Relaxed crystal structures

RuSbS (P21/c), relaxed in r2SCAN+rVV10:
{"group": "P2_1/c", "cell": {"a": 6.2, "b": 6.141, "c": 6.212, "beta": 111.63}, "sites": [["Ru", "4e", 0.2959, 0.0126, 0.3027], ["Sb", "4e", 0.1495, 0.629, 0.3708], ["S", "4e", 0.3525, 0.3676, 0.1799]]}

Sb2Se3 (R-3m), relaxed in r2SCAN+rVV10:
{"group": "R-3m", "cell": {"a": 4.03, "c": 28.99}, "sites": [["Se", "3a", 0, 0, 0], ["Sb", "6c", 0, 0, 0.3981], ["Se", "6c", 0, 0, 0.2153]]}

TiSe2S (P21/m), relaxed in r2SCAN+rVV10:
{"group": "P2_1/m", "cell": {"a": 5.217, "b": 3.491, "c": 9.143, "beta": 98.31}, "sites": [["Ti", "2e", 0.2772, 0.25, 0.6439], ["S", "2e", 0.7659, 0.25, 0.546], ["Se", "2e", 0.4487, 0.25, 0.1872], ["Se", "2e", 0.8863, 0.25, 0.1719]]}

Ba4Sb2Se (I-42d), relaxed in r2SCAN+rVV10:
{"group": "I-42d", "cell": {"a": 10.274, "c": 10.302}, "sites": [["Se", "4a", 0, 0, 0], ["Sb", "8d", 0.6257, 0.25, 0.125], ["Ba", "16e", 0.0712, 0.8168, 0.3039]]}

Bi2Se2S (Pnma), relaxed in r2SCAN+rVV10:
{"group": "Pnma", "cell": {"a": 11.899, "b": 4.069, "c": 11.373}, "sites": [["Bi", "4c", 0.4866, 0.25, 0.1765], ["Bi", "4c", 0.3484, 0.75, 0.4708], ["Se", "4c", 0.3756, 0.75, 0.0557], ["S", "4c", 0.5456, 0.75, 0.3723], ["Se", "4c", 0.2851, 0.25, 0.3081]]}

BiSbSe3 (R3m), relaxed in r2SCAN+rVV10:
{"group": "R3m", "cell": {"a": 4.086, "c": 29.214}, "sites": [["Se", "3a", 0, 0, 0], ["Bi", "3a", 0, 0, 0.4003], ["Sb", "3a", 0, 0, 0.603], ["Se", "3a", 0, 0, 0.788], ["Se", "3a", 0, 0, 0.218]]}

BiSbSe3 (P21/m), relaxed in r2SCAN+rVV10:
{"group": "P2_1/m", "cell": {"a": 12.057, "b": 4.054, "c": 11.551, "beta": 89.7}, "sites": [["Bi", "2e", 0.4774, 0.25, 0.168], ["Bi", "2e", 0.3472, 0.75, 0.461], ["Se", "2e", 0.3691, 0.75, 0.0488], ["Se", "2e", 0.553, 0.75, 0.3649], ["Se", "2e", 0.2813, 0.25, 0.3033], ["Sb", "2e", 0.0258, 0.75, 0.6736], ["Sb", "2e", 0.1448, 0.25, 0.9617], ["Se", "2e", 0.1228, 0.25, 0.5563], ["Se", "2e", 0.9472, 0.25, 0.8716], ["Se", "2e", 0.2074, 0.75, 0.806]]}
